Relaxed structures from a DFT study of P substituting for Al at the coincidence interface of NiAl(110) with O-terminated α-quartz SiO2(0001)

They can include metastable forms and reference structures, such as a clean host or a free molecule. Learned potentials proposed many of the starting structures, and made any amorphous part.

A periodic cell (Al91Ni92O96PSi40), relaxed in r2SCAN with the first 54 atoms held:
320
Lattice="8.5906 0 0 0 20.2483 0 -0.2055 -1.1179 22.9978" pbc="T T T"
Al 0.323 1.729 0.011
Al 5.979 9.548 0.025
Al 0.394 13.598 -0.001
Ni 4.376 11.595 0.145
Ni 4.623 15.631 0.084
Ni 7.573 15.771 0.084
Al 6.074 5.73 0.183
Ni 1.766 19.882 0.2
Ni 4.412 19.917 0.238
Ni 7.407 20.069 0.189
Ni 7.306 3.6 0.286
Ni 2.131 4.267 0.263
Ni 1.568 7.398 0.301
Ni 7.726 11.599 0.334
Ni 4.506 3.777 0.377
Ni 7.671 7.635 0.387
Ni 3.167 9.546 0.438
Ni 1.755 11.624 0.533
O 2.204 10.683 20.132
Si 1.721 12.199 20.113
Si 6.151 -0.818 20.418
Si 1.805 7.101 20.401
Si 5.924 9.851 20.381
Si 6.051 14.707 20.443
Si 1.688 17.089 20.406
Si 5.831 4.633 20.533
Si 1.35 2.234 20.606
O 5.475 0.411 21.19
O 1.165 8.38 21.202
O 6.087 8.532 21.294
O 2.344 15.921 21.348
O 1.01 3.581 21.419
O 5.422 11.062 21.354
O 6.557 13.489 21.383
O 5.229 15.69 21.448
O 6.41 18.176 21.432
O 2.326 6.003 21.451
Al 2.36 9.73 21.535
O 0.728 17.831 21.503
O 6.87 3.853 21.569
O 1.46 12.817 21.64
O 1.416 0.973 21.668
O 4.889 5.296 21.715
Al -0.101 4.444 22.546
Al 3.287 5 22.596
Al 5.874 12.322 22.563
Al 5.809 16.915 22.613
Al 5.644 0.659 22.918
Al 0.334 8.46 22.94
Al 3.006 16.685 22.894
Al 0.069 16.781 22.876
Al 2.833 0.674 22.972
Al 2.891 12.56 22.989
Ni 1.487 14.754 22.977
Ni 4.694 13.729 1.827
Ni 4.659 17.784 1.838
Ni 7.372 17.808 1.77
Ni 7.42 13.735 1.912
Al 3.17 15.74 1.942
Ni 1.735 17.766 1.903
Ni 7.42 1.646 2.008
Al 0.36 3.649 2.034
Al 0.326 15.731 1.967
Al 6.056 15.756 1.976
Al 0.265 19.816 2.046
Ni 1.717 1.548 2.067
Ni 4.565 1.603 2.078
Ni 7.548 5.646 2.067
Ni 4.49 5.671 2.068
Al 6.002 7.644 2.083
Al 3.19 7.732 2.056
Ni 7.474 9.657 2.058
Al 6.043 11.705 2.067
Ni 1.75 13.699 2.098
Al 3.125 19.808 2.123
Al 6.001 19.857 2.063
Al 3.111 3.585 2.249
Al 5.996 3.653 2.201
Ni 1.759 5.698 2.186
Ni 4.718 9.704 2.189
Al 0.363 7.689 2.267
Ni 1.675 9.714 2.306
Al 0.27 11.712 2.318
Al 3.265 11.679 2.25
Al 0.263 17.761 3.914
Al 3.187 17.762 3.939
Al 6.032 13.739 4.041
Ni 1.743 15.738 3.957
Ni 7.452 15.746 4.001
Ni 4.619 15.761 3.979
Al 6.035 17.779 3.967
Al 0.275 1.582 4.093
Al 3.136 1.569 4.138
Al 6.03 1.582 4.112
Ni 7.486 3.604 4.109
Al 0.305 5.63 4.144
Al 6.023 5.621 4.106
Ni 4.597 7.637 4.081
Ni 7.429 7.63 4.107
Al 0.281 13.74 4.107
Al 3.207 13.733 4.073
Ni 1.683 19.801 4.071
Ni 4.599 19.793 4.068
Ni 7.453 19.8 4.071
Ni 1.676 3.602 4.179
Ni 4.583 3.596 4.167
Al 3.151 5.63 4.166
Ni 1.779 7.675 4.174
Al 0.262 9.687 4.216
Al 3.199 9.683 4.189
Al 6.058 9.672 4.157
Ni 1.752 11.702 4.227
Ni 4.666 11.7 4.218
Ni 7.409 11.73 4.237
Ni 1.715 17.791 5.863
Al 3.126 15.75 6.027
Ni 7.493 17.746 5.987
Ni 4.571 17.785 6.006
Ni 4.599 1.594 6.144
Ni 4.596 5.578 6.146
Ni 7.472 5.624 6.135
Al 6.014 7.624 6.137
Ni 1.732 13.687 6.136
Ni 4.618 13.746 6.111
Al 0.356 15.732 6.051
Al 6.04 15.752 6.051
Al 0.292 19.796 6.114
Al 3.131 19.809 6.08
Al 6.03 19.794 6.088
Ni 1.675 1.571 6.183
Ni 7.475 1.563 6.179
Al 0.291 3.607 6.212
Al 3.112 3.595 6.17
Al 6.059 3.583 6.176
Ni 1.697 5.647 6.183
Al 3.178 7.637 6.152
Al 0.28 7.663 6.163
Ni 4.629 9.641 6.188
Ni 1.714 9.691 6.194
Ni 7.415 9.681 6.19
Al 3.21 11.692 6.193
Ni 7.459 13.733 6.184
Al 0.263 11.704 6.254
Al 6.012 11.726 6.281
Al 3.067 17.774 7.948
Ni 7.614 15.735 8.045
Ni 4.49 15.795 8.018
Al 0.372 17.749 7.953
Al 6.04 17.751 7.981
Al 3.144 1.566 8.108
Ni 4.536 3.584 8.145
Al 3.143 5.616 8.147
Al 6.067 5.61 8.104
Ni 1.757 7.651 8.126
Ni 7.4 7.671 8.146
Al 3.171 9.629 8.129
Al 3.204 13.759 8.083
Ni 4.537 19.766 8.063
Ni 7.477 19.773 8.137
Al 6.034 1.504 8.156
Al 0.278 1.564 8.24
Al 0.253 5.668 8.224
Ni 4.577 7.644 8.168
Al 0.231 9.681 8.189
Al 6.001 9.696 8.207
Ni 1.831 11.696 8.206
Al 0.39 13.69 8.218
Al 5.947 13.837 8.223
Ni 1.721 19.82 8.226
Ni 1.708 3.61 8.303
Ni 7.53 3.589 8.265
Ni 4.543 11.73 8.378
Ni 7.295 11.773 8.401
Ni 1.786 15.668 8.357
Ni 6.08 15.85 9.835
Ni 4.525 17.738 9.763
Ni 7.508 17.813 9.798
Ni 7.465 13.813 9.943
Ni 4.554 1.556 10
Ni 1.737 5.612 10.027
Ni 4.662 5.665 9.96
Ni 1.687 9.597 9.991
Ni 1.691 17.782 9.964
Ni 1.83 1.567 10.057
Ni 7.371 1.621 10.143
Al 5.96 3.571 10.076
Ni 0.284 7.587 10.06
Ni 7.394 9.582 10.112
Ni 4.573 9.73 10.085
Ni 2.115 13.372 10.148
Ni 7.362 5.581 10.15
Al 6.02 7.669 10.223
P 2.981 11.325 10.152
Al 0.283 11.719 10.244
Ni 5.923 19.703 10.169
Al 0.139 -0.401 10.345
Al 0.267 15.831 10.333
Al 3.135 7.595 10.39
Al 3.357 15.739 10.357
Al 3.235 3.642 10.497
Al 3.292 19.73 10.457
Al 0.377 3.56 10.61
Al 6.063 11.712 10.708
O 3.304 14.384 11.572
Al 6.019 17.517 11.648
O 7.76 11.201 11.662
O 5.168 12.482 11.987
O 0.22 15.316 12.036
Al 5.548 0.871 12.092
O 2.807 7.931 12.25
Al 0.976 7.985 12.193
Al 1.37 18.365 12.182
O 0.326 -0.427 12.317
O 3.644 4.133 12.261
O 0.649 4.168 12.307
Al 5.283 5.38 12.281
O 7.09 5.589 12.292
O 2.923 19.22 12.529
O 7.12 1.442 12.635
Si 4.133 13.48 12.699
O 4.62 17.196 12.666
O 7.256 17.374 12.868
O 0.572 9.39 13.096
O 4.465 1.716 13.154
Si 8.367 5.181 13.175
O 5.003 6.825 13.166
Si 8.256 10.693 13.171
Si 8.226 16.178 13.238
Si 8.29 0.659 13.383
Si 4.037 18.446 13.43
Si 4.025 3.173 13.518
Si 3.859 7.844 13.513
O 5.03 14.496 13.621
O 0.659 6.597 13.678
O 3.075 12.672 13.693
O 1.008 17.24 13.676
O 5.256 19.524 13.73
O 0.505 11.947 13.77
O 0.805 1.697 13.93
O 5.314 4.177 13.942
O 4.487 9.282 13.919
O 6.917 10.37 13.994
O 7.578 15.221 14.374
O 7.809 4.603 14.601
O 7.663 -0.156 14.657
O 2.942 3.091 14.707
O 2.998 7.25 14.75
Si 1.851 12.18 14.656
Si 6.097 14.654 14.822
O 3.31 17.952 14.795
Si 5.756 9.672 14.85
Si 6.167 -0.568 15.103
Si 1.476 6.963 15.15
Si 1.837 17.396 15.13
Si 1.738 2.107 15.178
Si 6.331 4.413 15.226
O 2.07 10.777 15.469
O 6.27 13.214 15.533
O 6.292 8.326 15.59
O 1.755 15.924 15.691
O 2.223 0.708 15.822
O 0.943 8.32 15.846
O 1.552 13.316 15.778
O 5.513 15.707 15.901
O 6.136 18.291 15.883
O 5.469 0.59 15.972
O 5.851 5.721 16.021
O 5.306 10.749 15.955
O 6.239 3.107 16.137
O 1.44 5.669 16.098
O 1.159 18.493 16.083
O 0.987 2.995 16.305
Si 1.556 9.678 16.554
Si 5.742 12.147 16.627
Si 6.059 7.181 16.7
Si 1.58 14.651 16.668
Si 5.78 17.009 16.805
Si 1.701 -0.422 16.853
Si 5.676 1.838 16.965
Si 1.25 4.388 17.082
O 2.832 9.261 17.446
O 4.409 12.66 17.374
O 0.371 10.269 17.486
O 0.19 14.802 17.494
O 4.25 2.218 17.625
O 7.386 7.082 17.629
O 4.761 7.496 17.595
O 2.865 14.725 17.638
O 4.405 17.243 17.634
O 0.444 0.133 17.676
O 6.929 11.934 17.684
O 7.083 16.814 17.744
O 2.964 -0.789 17.771
O -0.11 4.66 17.924
O 2.578 4.237 18.027
O 6.745 1.441 18.085
Si 3.865 8.543 18.446
Si 3.846 13.728 18.437
Si 8.053 11.141 18.509
Si 8.155 15.895 18.523
Si 3.858 18.416 18.614
Si 3.598 3.181 18.745
Si 7.952 5.996 18.68
Si 8.034 0.764 18.762
O 0.832 16.726 19.087
O 4.818 9.601 19.202
O 0.371 12.285 19.233
O 5.105 14.419 19.162
O 5.2 19.094 19.158
O 0.649 6.567 19.434
O 0.183 1.959 19.544
O 4.845 3.885 19.51
O 3.052 7.686 19.559
O 7.33 10.217 19.626
O 2.938 13.085 19.583
O 6.744 5.644 19.691
O 7.592 -0.399 19.782
O 2.766 2.325 19.83
O 7.426 15.293 19.822
O 2.956 17.931 19.855

A periodic cell (Al91Ni92O96PSi40), relaxed in r2SCAN with the first 54 atoms held:
320
Lattice="8.5906 0 0 0 20.2483 0 -0.2055 -1.1179 22.9978" pbc="T T T"
Al 0.323 1.729 0.011
Al 5.979 9.548 0.025
Al 0.394 13.598 -0.001
Ni 4.376 11.595 0.145
Ni 4.623 15.631 0.084
Ni 7.573 15.771 0.084
Al 6.074 5.73 0.183
Ni 1.766 19.882 0.2
Ni 4.412 19.917 0.238
Ni 7.407 20.069 0.189
Ni 7.306 3.6 0.286
Ni 2.131 4.267 0.263
Ni 1.568 7.398 0.301
Ni 7.726 11.599 0.334
Ni 4.506 3.777 0.377
Ni 7.671 7.635 0.387
Ni 3.167 9.546 0.438
Ni 1.755 11.624 0.533
O 2.204 10.683 20.132
Si 1.721 12.199 20.113
Si 6.151 -0.818 20.418
Si 1.805 7.101 20.401
Si 5.924 9.851 20.381
Si 6.051 14.707 20.443
Si 1.688 17.089 20.406
Si 5.831 4.633 20.533
Si 1.35 2.234 20.606
O 5.475 0.411 21.19
O 1.165 8.38 21.202
O 6.087 8.532 21.294
O 2.344 15.921 21.348
O 1.01 3.581 21.419
O 5.422 11.062 21.354
O 6.557 13.489 21.383
O 5.229 15.69 21.448
O 6.41 18.176 21.432
O 2.326 6.003 21.451
Al 2.36 9.73 21.535
O 0.728 17.831 21.503
O 6.87 3.853 21.569
O 1.46 12.817 21.64
O 1.416 0.973 21.668
O 4.889 5.296 21.715
Al -0.101 4.444 22.546
Al 3.287 5 22.596
Al 5.874 12.322 22.563
Al 5.809 16.915 22.613
Al 5.644 0.659 22.918
Al 0.334 8.46 22.94
Al 3.006 16.685 22.894
Al 0.069 16.781 22.876
Al 2.833 0.674 22.972
Al 2.891 12.56 22.989
Ni 1.487 14.754 22.977
Ni 4.696 13.744 1.829
Ni 4.66 17.8 1.839
Ni 7.371 17.819 1.775
Ni 7.421 13.747 1.923
Ni 1.73 17.778 1.913
Ni 1.719 1.565 2.049
Ni 7.415 1.663 1.994
Al 0.36 3.67 2.023
Al 0.32 15.749 1.98
Al 3.174 15.758 1.95
Al 6.054 15.771 1.987
Al 0.262 19.829 2.038
Ni 4.562 1.623 2.054
Ni 4.492 5.683 2.069
Ni 7.551 5.669 2.069
Al 3.193 7.749 2.06
Al 6.002 7.664 2.083
Ni 7.477 9.676 2.056
Al 6.045 11.724 2.071
Ni 1.753 13.724 2.101
Al 3.124 19.821 2.115
Al 5.999 19.873 2.051
Al 3.11 3.61 2.243
Al 5.999 3.681 2.197
Ni 1.757 5.714 2.181
Ni 4.716 9.726 2.193
Al 0.37 7.721 2.265
Ni 1.691 9.743 2.318
Al 0.28 11.739 2.321
Al 3.265 11.71 2.254
Al 0.253 17.791 3.935
Al 3.19 17.794 3.948
Al 0.272 1.62 4.05
Ni 1.748 15.777 3.972
Ni 4.62 15.794 4.007
Ni 7.436 15.783 4.03
Al 6.029 17.812 3.975
Ni 1.681 19.827 4.046
Ni 4.602 19.831 4.048
Al 3.135 1.609 4.104
Al 6.024 1.627 4.084
Ni 7.491 3.649 4.099
Al 0.31 5.678 4.143
Al 6.027 5.668 4.106
Ni 4.602 7.683 4.085
Ni 7.436 7.675 4.107
Al 0.285 13.783 4.121
Al 3.213 13.773 4.091
Al 6.025 13.777 4.063
Ni 7.439 19.838 4.05
Ni 1.673 3.649 4.163
Ni 4.579 3.651 4.153
Al 3.153 5.683 4.159
Ni 1.79 7.719 4.17
Al 0.279 9.733 4.219
Al 3.207 9.729 4.207
Al 6.062 9.718 4.163
Ni 1.764 11.747 4.246
Ni 4.661 11.739 4.217
Ni 7.416 11.777 4.226
Ni 1.724 17.84 5.88
Ni 4.584 17.844 6.034
Ni 7.442 17.81 6.028
Al 3.133 19.87 6.045
Ni 1.659 1.635 6.102
Ni 7.479 1.635 6.119
Ni 4.59 1.674 6.086
Al 3.103 3.674 6.148
Ni 4.59 5.666 6.149
Ni 7.481 5.692 6.143
Al 6.021 7.698 6.133
Al 0.343 15.796 6.059
Al 3.134 15.798 6.054
Al 6.015 15.816 6.105
Al 0.285 19.847 6.056
Al 6.017 19.855 6.074
Al 0.3 3.682 6.198
Al 6.054 3.66 6.15
Ni 1.709 5.728 6.174
Al 0.299 7.73 6.161
Al 3.188 7.72 6.161
Ni 4.631 9.737 6.228
Ni 7.452 9.737 6.178
Ni 1.731 9.768 6.227
Al 3.199 11.764 6.226
Ni 1.757 13.758 6.153
Ni 4.609 13.788 6.17
Ni 7.446 13.809 6.199
Al 0.28 11.777 6.256
Al 6.046 11.792 6.256
Al 0.371 17.829 7.933
Al 3.07 17.843 7.939
Al 3.114 1.672 8.012
Ni 4.506 -0.369 8.064
Al 6.017 1.588 8.071
Ni 4.524 3.659 8.118
Al 6.071 5.682 8.102
Ni 1.771 7.745 8.135
Ni 7.429 7.738 8.127
Ni 7.596 15.838 8.065
Ni 4.447 15.864 8.091
Al 5.958 17.865 8.117
Ni 7.51 19.854 8.052
Ni 1.69 -0.349 8.154
Al 0.282 1.651 8.184
Ni 7.517 3.671 8.216
Al 0.27 5.737 8.221
Al 3.136 5.695 8.151
Ni 4.596 7.707 8.164
Al 3.18 9.739 8.199
Al 0.271 9.76 8.21
Al 6.062 9.762 8.181
Al 0.348 13.798 8.181
Al 3.203 13.779 8.209
Ni 1.709 3.676 8.332
Ni 1.781 11.786 8.275
Ni 4.622 11.767 8.275
Al 5.951 13.918 8.289
Ni 1.782 15.765 8.321
Ni 7.376 11.864 8.384
Ni 6.025 16.033 9.84
Ni 7.585 17.915 9.796
P 3.143 -0.308 9.939
Ni 4.522 1.564 9.92
Ni 4.278 18.014 9.926
Ni 1.841 1.568 10.015
Ni 7.335 1.718 10.015
Al 5.951 3.639 10.04
Ni 1.734 5.699 10.036
Ni 4.662 5.738 9.956
Ni 4.66 9.694 10.033
Ni 7.488 13.917 10.005
Ni 1.665 18 9.991
Ni 6.03 -0.433 10.115
Ni 7.388 5.634 10.143
Ni 0.299 7.678 10.058
Ni 7.431 9.662 10.105
Ni 1.71 9.75 10.059
Ni 1.789 13.714 10.126
Al 6.078 7.708 10.226
Al 0.292 11.809 10.336
Al 0.281 15.988 10.295
Al -0.03 -0.279 10.432
Al 3.127 7.713 10.412
Al 3.235 11.664 10.355
Al 3.288 15.865 10.37
Al 3.225 3.718 10.452
Al 0.365 3.59 10.593
Al 6.021 11.796 10.571
O 4.543 12.403 11.63
Al 6.085 17.785 11.635
O 7.617 11.314 11.697
O 3.119 14.598 11.675
O 0.034 15.326 11.929
Al 5.662 1.039 11.976
O 3.624 4.133 12.232
Al 0.925 8.006 12.213
O 0.194 -0.368 12.327
O 0.636 4.165 12.301
Al 5.266 5.37 12.275
O 7.072 5.588 12.296
O 2.753 7.95 12.29
O 4.472 17.421 12.292
Al 1.296 18.45 12.264
Si 3.905 13.551 12.664
O 7.056 1.541 12.884
O 4.399 1.681 12.991
O 7.082 17.308 12.976
O 0.443 9.413 13.08
O 2.624 19.171 13.1
Si 8.344 5.165 13.177
O 4.966 6.815 13.154
Si 8.131 10.718 13.173
Si 8.124 16.134 13.215
Si 8.226 0.663 13.493
Si 4.008 3.128 13.459
Si 3.815 7.81 13.537
O 5.072 14.327 13.494
Si 3.927 18.348 13.488
O 0.908 17.126 13.649
O 0.626 6.587 13.691
O 2.923 12.736 13.702
O 0.39 11.942 13.822
O 5.305 4.123 13.902
O 5.171 19.345 13.853
O 0.804 1.634 14.014
O 4.416 9.247 13.981
O 6.793 10.389 13.993
O 7.546 15.082 14.31
O 7.789 4.577 14.597
O 7.624 -0.252 14.706
O 2.964 3.044 14.681
Si 1.745 12.157 14.688
O 3.411 17.399 14.731
O 2.977 7.174 14.767
Si 6.068 14.554 14.771
Si 5.705 9.623 14.886
Si 1.834 17.252 15.061
Si 6.117 -0.65 15.152
Si 1.773 2.077 15.212
Si 6.305 4.368 15.202
Si 1.449 6.925 15.163
O 2.041 10.739 15.438
O 6.188 13.125 15.508
O 6.294 8.273 15.569
O 1.521 15.859 15.747
O 0.933 8.299 15.841
O 5.492 15.644 15.82
O 2.301 0.726 15.9
O 1.486 13.238 15.857
O 1.3 18.492 15.928
O 5.435 0.558 15.969
O 5.81 5.678 15.994
O 5.281 10.662 16.037
O 6.125 18.252 16.007
O 6.216 3.075 16.128
O 1.401 5.647 16.127
O 1.01 2.98 16.319
Si 1.551 9.649 16.55
Si 6.051 7.129 16.683
Si 5.719 12.084 16.653
Si 1.54 14.586 16.723
Si 1.773 -0.485 16.822
Si 5.778 16.898 16.803
Si 5.692 1.792 16.96
Si 1.258 4.361 17.11
O 2.839 9.24 17.429
O 4.403 12.601 17.421
O 0.38 10.249 17.491
O 7.389 7.015 17.593
O 4.772 7.481 17.594
O 2.904 14.703 17.579
O 0.509 -0.002 17.694
O 4.29 2.171 17.675
O 6.946 11.921 17.669
O 0.22 14.656 17.654
O 7.11 16.653 17.683
O 4.449 17.103 17.712
O 3.038 19.343 17.71
O 6.824 1.382 18.013
O 2.608 4.214 18.025
O -0.088 4.614 17.98
Si 3.872 8.531 18.44
Si 3.852 13.719 18.436
Si 8.059 11.125 18.509
Si 8.175 15.837 18.561
Si 3.898 18.335 18.617
Si 8.089 0.703 18.733
Si 7.958 5.972 18.685
Si 3.62 3.159 18.756
O 0.836 16.722 19.082
O 4.817 9.594 19.2
O 0.365 12.265 19.246
O 5.122 14.403 19.153
O 5.219 19.057 19.157
O 0.648 6.58 19.427
O 0.229 1.918 19.504
O 4.862 3.883 19.506
O 3.053 7.681 19.556
O 7.328 10.203 19.62
O 2.915 13.115 19.58
O 6.749 5.651 19.703
O 7.598 -0.407 19.79
O 2.784 2.334 19.861
O 7.43 15.328 19.886
O 2.963 17.922 19.862

A periodic cell (Al91Ni92O96PSi40), relaxed in r2SCAN with the first 54 atoms held:
320
Lattice="8.5906 0 0 0 20.2483 0 -0.2055 -1.1179 22.9978" pbc="T T T"
Al 0.323 1.729 0.011
Al 5.979 9.548 0.025
Al 0.394 13.598 -0.001
Ni 4.376 11.595 0.145
Ni 4.623 15.631 0.084
Ni 7.573 15.771 0.084
Al 6.074 5.73 0.183
Ni 1.766 19.882 0.2
Ni 4.412 19.917 0.238
Ni 7.407 20.069 0.189
Ni 7.306 3.6 0.286
Ni 2.131 4.267 0.263
Ni 1.568 7.398 0.301
Ni 7.726 11.599 0.334
Ni 4.506 3.777 0.377
Ni 7.671 7.635 0.387
Ni 3.167 9.546 0.438
Ni 1.755 11.624 0.533
O 2.204 10.683 20.132
Si 1.721 12.199 20.113
Si 6.151 -0.818 20.418
Si 1.805 7.101 20.401
Si 5.924 9.851 20.381
Si 6.051 14.707 20.443
Si 1.688 17.089 20.406
Si 5.831 4.633 20.533
Si 1.35 2.234 20.606
O 5.475 0.411 21.19
O 1.165 8.38 21.202
O 6.087 8.532 21.294
O 2.344 15.921 21.348
O 1.01 3.581 21.419
O 5.422 11.062 21.354
O 6.557 13.489 21.383
O 5.229 15.69 21.448
O 6.41 18.176 21.432
O 2.326 6.003 21.451
Al 2.36 9.73 21.535
O 0.728 17.831 21.503
O 6.87 3.853 21.569
O 1.46 12.817 21.64
O 1.416 0.973 21.668
O 4.889 5.296 21.715
Al -0.101 4.444 22.546
Al 3.287 5 22.596
Al 5.874 12.322 22.563
Al 5.809 16.915 22.613
Al 5.644 0.659 22.918
Al 0.334 8.46 22.94
Al 3.006 16.685 22.894
Al 0.069 16.781 22.876
Al 2.833 0.674 22.972
Al 2.891 12.56 22.989
Ni 1.487 14.754 22.977
Ni 4.698 13.742 1.821
Ni 4.658 17.802 1.836
Ni 7.372 17.822 1.769
Ni 7.426 13.746 1.919
Al 3.175 15.758 1.942
Ni 1.736 17.778 1.904
Ni 7.422 1.661 1.999
Al 0.365 3.669 2.028
Ni 7.486 9.674 2.048
Al 0.324 15.75 1.968
Al 6.055 15.772 1.978
Al 0.269 19.832 2.036
Ni 1.722 1.572 2.054
Ni 4.564 1.623 2.062
Ni 4.502 5.683 2.073
Ni 7.558 5.664 2.068
Al 3.203 7.744 2.058
Al 6.013 7.661 2.087
Al 6.048 11.723 2.059
Ni 1.757 13.721 2.092
Al 3.121 19.826 2.115
Al 6 19.875 2.051
Al 3.117 3.611 2.247
Al 6.003 3.677 2.2
Ni 1.768 5.713 2.185
Ni 4.725 9.72 2.18
Al 3.27 11.705 2.239
Al 0.374 7.712 2.268
Ni 1.695 9.733 2.309
Al 0.287 11.735 2.308
Al 0.266 17.794 3.918
Al 3.178 17.796 3.943
Al 6.029 13.778 4.042
Ni 1.746 15.78 3.953
Ni 4.615 15.8 3.99
Ni 7.452 15.781 4.001
Al 6.032 17.814 3.957
Ni 4.596 19.83 4.042
Ni 7.454 19.84 4.041
Al 0.281 1.62 4.067
Al 3.139 1.607 4.118
Al 6.032 1.624 4.089
Ni 7.5 3.646 4.104
Al 0.323 5.671 4.149
Al 6.039 5.662 4.11
Ni 4.615 7.68 4.091
Ni 7.45 7.68 4.119
Al 6.076 9.717 4.148
Al 0.297 13.781 4.101
Al 3.214 13.777 4.074
Ni 1.682 19.832 4.061
Ni 1.686 3.64 4.173
Ni 4.589 3.638 4.162
Al 3.168 5.67 4.167
Ni 1.805 7.702 4.17
Al 0.295 9.725 4.207
Al 3.216 9.719 4.188
Ni 1.782 11.744 4.22
Ni 4.661 11.742 4.188
Ni 7.427 11.778 4.191
Ni 1.71 17.837 5.9
Al 0.347 15.792 6.047
Al 3.131 15.806 6.038
Al 6.018 15.802 6.042
Ni 4.565 17.844 5.997
Ni 7.477 17.798 5.976
Al 6.037 19.853 6.045
Ni 1.672 1.623 6.142
Ni 7.484 1.631 6.135
Ni 4.604 1.658 6.108
Ni 7.496 5.687 6.143
Al 6.039 7.69 6.133
Ni 1.756 13.773 6.142
Ni 4.595 13.793 6.143
Al 0.277 19.847 6.081
Al 3.13 19.868 6.053
Al 0.309 3.673 6.204
Al 3.121 3.656 6.164
Al 6.072 3.652 6.161
Ni 4.611 5.64 6.155
Ni 1.729 5.708 6.194
Al 0.323 7.718 6.166
Al 3.21 7.699 6.168
Ni 1.759 9.739 6.208
Ni 4.635 9.722 6.186
Ni 7.49 9.739 6.162
Al 0.335 11.764 6.206
Al 3.194 11.764 6.2
Al 6.051 11.782 6.198
Ni 7.473 13.793 6.16
Ni 7.555 15.811 8.025
Ni 4.464 15.861 8.049
Al 0.332 17.828 7.965
Al 6.019 17.82 7.951
Al 3.064 17.87 7.957
Ni 4.57 19.854 7.996
Ni 7.461 -0.391 8.106
Al 3.137 1.637 8.066
Al 6.039 1.597 8.096
Ni 4.549 3.666 8.127
Al 6.098 5.683 8.109
Ni 7.452 7.733 8.131
Al 6.08 9.737 8.11
Ni 1.677 -0.357 8.156
Al 0.281 1.644 8.198
Ni 7.55 3.678 8.247
Al 0.288 5.746 8.226
Al 3.171 5.697 8.175
Ni 1.804 7.734 8.155
Ni 4.632 7.714 8.181
Al 0.312 9.722 8.232
Al 3.231 9.734 8.172
Ni 4.599 11.792 8.222
Ni 7.526 11.772 8.216
Al 0.333 13.804 8.184
Al 3.192 13.807 8.2
Al 5.955 13.897 8.176
Ni 1.726 3.696 8.311
Ni 1.806 11.783 8.306
Ni 1.771 15.794 8.29
Ni 4.539 17.819 9.745
Ni 6.04 15.883 9.847
Ni 7.432 17.89 9.787
Ni 4.572 1.669 9.93
P 6.068 11.724 9.928
Ni 1.815 1.644 10.018
Ni 1.736 5.746 10.049
Ni 4.711 5.762 9.972
Ni 1.855 9.734 10.018
Ni 4.731 9.799 10.029
Ni 7.346 13.694 9.982
Ni 1.652 17.894 9.983
Ni 5.911 -0.45 10.142
Ni 7.36 1.689 10.066
Al 5.984 3.662 10.06
Ni 0.304 7.751 10.069
Ni 7.358 9.828 10.117
Ni 1.755 13.816 10.091
Al 3.264 -0.404 10.168
Ni 7.427 5.666 10.161
Al 6.142 7.763 10.228
Al 0.388 11.848 10.323
Al 0.157 15.897 10.267
Al 0.099 -0.335 10.364
Al 3.22 7.729 10.406
Al 3.268 11.746 10.391
Al 3.249 3.744 10.473
Al 3.216 15.98 10.524
Al 0.383 3.621 10.591
O 8.218 10.99 11.656
Al 5.966 17.693 11.674
O 2.968 14.718 11.775
O 3.978 12.345 11.864
O 0.012 15.352 11.942
Al 5.551 0.996 11.993
O 0.218 -0.407 12.295
O 0.652 4.129 12.312
O 3.631 4.14 12.259
Al 5.284 5.358 12.301
O 7.093 5.539 12.303
Al 1.007 7.901 12.251
O 2.837 7.868 12.257
Al 1.308 18.398 12.253
O 4.474 17.229 12.503
O 7.056 1.488 12.729
Si 3.669 13.614 12.791
O 7.138 17.4 12.919
O 2.694 19.157 12.969
O 4.395 1.682 13.088
Si 8.361 5.119 13.197
O 5.026 6.794 13.203
Si 8.342 10.535 13.204
Si 8.102 16.172 13.212
O 0.673 9.232 13.289
Si 8.214 0.644 13.419
Si 3.988 3.141 13.5
Si 3.858 7.787 13.546
O 4.97 14.325 13.511
Si 3.917 18.308 13.543
O 0.661 6.521 13.703
O 0.906 17.132 13.685
O 6.881 10.199 13.812
O 5.151 19.346 13.848
O 5.293 4.121 13.941
O 0.755 1.647 13.977
O 4.439 9.232 13.961
O 0.365 11.823 13.98
O 2.739 13.025 14.012
O 7.46 15.154 14.29
O 7.791 4.535 14.611
O 7.599 -0.228 14.656
O 2.911 3.046 14.693
Si 5.993 14.586 14.749
O 2.988 7.167 14.76
Si 5.774 9.607 14.803
O 3.331 17.509 14.846
Si 1.665 12.167 14.872
Si 6.112 -0.647 15.138
Si 1.771 17.218 15.135
Si 1.724 2.051 15.194
Si 6.308 4.359 15.228
Si 1.469 6.904 15.179
O 2.09 10.736 15.536
O 6.21 13.189 15.518
O 6.303 8.271 15.573
O 1.505 15.777 15.743
O 2.232 0.662 15.834
O 5.431 15.671 15.82
O 0.958 8.248 15.912
O 5.386 10.706 15.91
O 5.439 0.549 15.981
O 5.834 5.674 16.016
O 6.133 18.251 15.984
O 1.199 18.427 16.029
O 1.423 5.604 16.116
O 1.283 13.132 16.11
O 6.213 3.065 16.151
O 0.989 2.935 16.338
Si 1.565 9.619 16.596
Si 5.753 12.102 16.615
Si 6.068 7.135 16.688
Si 1.721 -0.501 16.829
Si 1.486 14.559 16.803
Si 5.741 16.917 16.799
Si 5.676 1.784 16.975
Si 1.251 4.331 17.108
O 4.424 12.58 17.402
O 2.853 9.211 17.467
O 0.382 10.21 17.529
O 7.404 7.023 17.601
O 4.791 7.461 17.614
O 2.89 14.677 17.6
O 0.471 0.034 17.686
O 4.265 2.16 17.67
O 6.958 11.911 17.655
O 0.182 14.714 17.734
O 7.052 16.686 17.715
O 4.408 17.143 17.695
O 2.994 19.376 17.732
O 2.594 4.196 18.034
O -0.094 4.61 17.973
O 6.785 1.389 18.057
Si 3.866 13.69 18.427
Si 3.892 8.507 18.46
Si 8.063 11.123 18.51
Si 8.135 15.906 18.599
Si 3.877 18.365 18.62
Si 8.068 0.718 18.747
Si 7.963 5.969 18.683
Si 3.615 3.151 18.761
O 5.136 14.388 19.144
O 0.81 16.79 19.086
O 4.827 9.589 19.202
O 0.367 12.27 19.245
O 5.21 19.073 19.157
O 0.656 6.571 19.425
O 0.22 1.928 19.513
O 4.861 3.877 19.507
O 3.075 7.667 19.584
O 7.328 10.219 19.635
O 2.94 13.091 19.587
O 6.753 5.647 19.703
O 7.601 -0.406 19.8
O 2.787 2.325 19.871
O 7.418 15.39 19.936
O 2.966 17.926 19.875
